Relaxed crystal structures

PtAu5 (C2/m), relaxed in r2SCAN:
{"group": "C2/m", "cell": {"a": 9.529, "b": 2.949, "c": 8.059, "beta": 114.95}, "sites": [["Pt", "2a", 0, 0, 0], ["Au", "2c", 0, 0, 0.5], ["Au", "4i", 0.3323, 0, 0.6708], ["Au", "4i", 0.3362, 0, 0.1637]]}

SmZrPt6 (P4/mmm), relaxed in r2SCAN:
{"group": "P4/mmm", "cell": {"a": 4.077, "c": 8.174}, "sites": [["Sm", "1a", 0, 0, 0], ["Zr", "1b", 0, 0, 0.5], ["Pt", "1c", 0.5, 0.5, 0], ["Pt", "1d", 0.5, 0.5, 0.5], ["Pt", "4i", 0, 0.5, 0.2618]]}

SrSc2Pt3 (P4/mmm), relaxed in r2SCAN:
{"group": "P4/mmm", "cell": {"a": 3.356, "c": 10.563}, "sites": [["Sr", "1a", 0, 0, 0], ["Sc", "2g", 0, 0, 0.3448], ["Pt", "1d", 0.5, 0.5, 0.5], ["Pt", "2h", 0.5, 0.5, 0.213]]}

TiPt2Cu (I4/mmm), relaxed in r2SCAN:
{"group": "I4/mmm", "cell": {"a": 3.921, "c": 7.404}, "sites": [["Ti", "2a", 0, 0, 0], ["Pt", "4d", 0, 0.5, 0.25], ["Cu", "2b", 0, 0, 0.5]]}

Rh4Pt5 (I4/mmm), relaxed in r2SCAN:
{"group": "I4/mmm", "cell": {"a": 8.247, "c": 3.889}, "sites": [["Rh", "8h", 0.3336, 0.3336, 0], ["Pt", "2a", 0, 0, 0], ["Pt", "8i", 0.3299, 0, 0]]}

RhPtBeZn (F-43m), relaxed in r2SCAN:
{"group": "F-43m", "cell": {"a": 5.831}, "sites": [["Rh", "4a", 0, 0, 0], ["Pt", "4b", 0.5, 0.5, 0.5], ["Be", "4c", 0.25, 0.25, 0.25], ["Zn", "4d", 0.75, 0.75, 0.75]]}

SrSc2Pt3 (Pnma), relaxed in r2SCAN:
{"group": "Pnma", "cell": {"a": 20.297, "b": 4.429, "c": 5.532}, "sites": [["Sr", "4c", 0.3956, 0.25, 0.2032], ["Sc", "4c", 0.0661, 0.25, 0.1671], ["Sc", "4c", 0.7267, 0.25, 0.0693], ["Pt", "4c", 0.0002, 0.25, 0.698], ["Pt", "4c", 0.3388, 0.25, 0.7178], ["Pt", "4c", 0.6961, 0.25, 0.5789]]}

SmTiPt6 (P4/mmm), relaxed in r2SCAN:
{"group": "P4/mmm", "cell": {"a": 4.034, "c": 8.058}, "sites": [["Sm", "1a", 0, 0, 0], ["Ti", "1b", 0, 0, 0.5], ["Pt", "1c", 0.5, 0.5, 0], ["Pt", "1d", 0.5, 0.5, 0.5], ["Pt", "4i", 0, 0.5, 0.2696]]}

SmZrPt6 (Fm-3m), relaxed in r2SCAN:
{"group": "Fm-3m", "cell": {"a": 8.154}, "sites": [["Sm", "4a", 0, 0, 0], ["Zr", "4b", 0.5, 0.5, 0.5], ["Pt", "24d", 0, 0.25, 0.25]]}
